Relaxed point defects in Sr2La2O5 (Cmcm)

Each is one defect in a periodic cell, named by the atoms that it adds and removes. Nearby atoms may have rearranged, and its site needn't be the most stable one. Unless it was free, the lattice is the bulk crystal's, which may come from another functional.

One Sr vacancy (La20O50Sr19), relaxed in r2SCAN:
89
Lattice="-8.8372 -5.9697 0 8.8372 -5.9697 0 0 -11.9393 14.9191" pbc="T T T"
Sr -5.489 -5.97 0
Sr -1.784 -5.97 0
Sr 1.784 -5.97 0
Sr 5.489 -5.97 0
O -1.875 -9.998 0.587
O 1.875 -9.998 0.587
O -3.55 -4.238 0.711
O 0 -4.183 0.719
O 3.55 -4.238 0.711
La 0 -8.938 1.626
La -3.535 -8.756 1.722
La 3.535 -8.756 1.722
La -1.809 -2.864 1.719
La 1.809 -2.864 1.719
O -1.745 -7.211 2.139
O 1.745 -7.211 2.139
O -5.357 -7.164 2.172
O 5.357 -7.164 2.172
O 0 -13.306 2.755
Sr 0 -5.886 3.638
O -7.052 -10.09 3.736
O 0 -10.06 3.721
O 7.052 -10.09 3.736
O -3.559 -10.021 3.746
O 3.559 -10.021 3.746
Sr -3.542 -5.821 3.688
Sr 3.542 -5.821 3.688
Sr -1.816 -11.761 3.808
Sr 1.816 -11.761 3.808
O -3.515 -13.18 5.326
O 3.515 -13.18 5.326
O 0 -13.126 5.259
O -1.774 -7.207 5.315
O 1.774 -7.207 5.315
La -1.785 -14.816 5.711
La 1.785 -14.816 5.711
La -3.528 -8.786 5.74
La 0 -8.797 5.711
La 3.528 -8.786 5.74
O 0 -16.117 6.814
O -5.319 -10.169 6.804
O -1.759 -10.192 6.799
O 1.759 -10.192 6.799
O 5.319 -10.169 6.804
Sr -7.083 -11.939 7.46
Sr -3.538 -11.939 7.46
Sr 0 -11.939 7.46
Sr 3.538 -11.939 7.46
Sr 7.083 -11.939 7.46
O -5.319 -13.71 8.115
O -1.759 -13.687 8.121
O 1.759 -13.687 8.121
O 5.319 -13.71 8.115
O 0 -7.761 8.105
La -3.528 -15.093 9.179
La 0 -15.081 9.208
La 3.528 -15.093 9.179
La -1.785 -9.063 9.208
La 1.785 -9.063 9.208
O -1.774 -16.672 9.604
O 1.774 -16.672 9.604
O -3.515 -10.699 9.593
O 3.515 -10.699 9.593
O 0 -10.752 9.66
Sr -1.816 -12.118 11.111
Sr 1.816 -12.118 11.111
Sr -3.542 -18.057 11.231
Sr 3.542 -18.057 11.231
O -3.559 -13.857 11.173
O 3.559 -13.857 11.173
O -7.052 -13.788 11.183
O 0 -13.818 11.198
O 7.052 -13.788 11.183
Sr 0 -17.993 11.281
O 0 -10.573 12.164
O -5.357 -16.714 12.747
O 5.357 -16.714 12.747
O -1.745 -16.668 12.78
O 1.745 -16.668 12.78
La -1.809 -21.014 13.2
La 1.809 -21.014 13.2
La -3.535 -15.123 13.197
La 3.535 -15.123 13.197
La 0 -14.941 13.293
O 0 -19.695 14.2
O -3.55 -19.641 14.208
O 3.55 -19.641 14.208
O -1.875 -13.881 14.332
O 1.875 -13.881 14.332
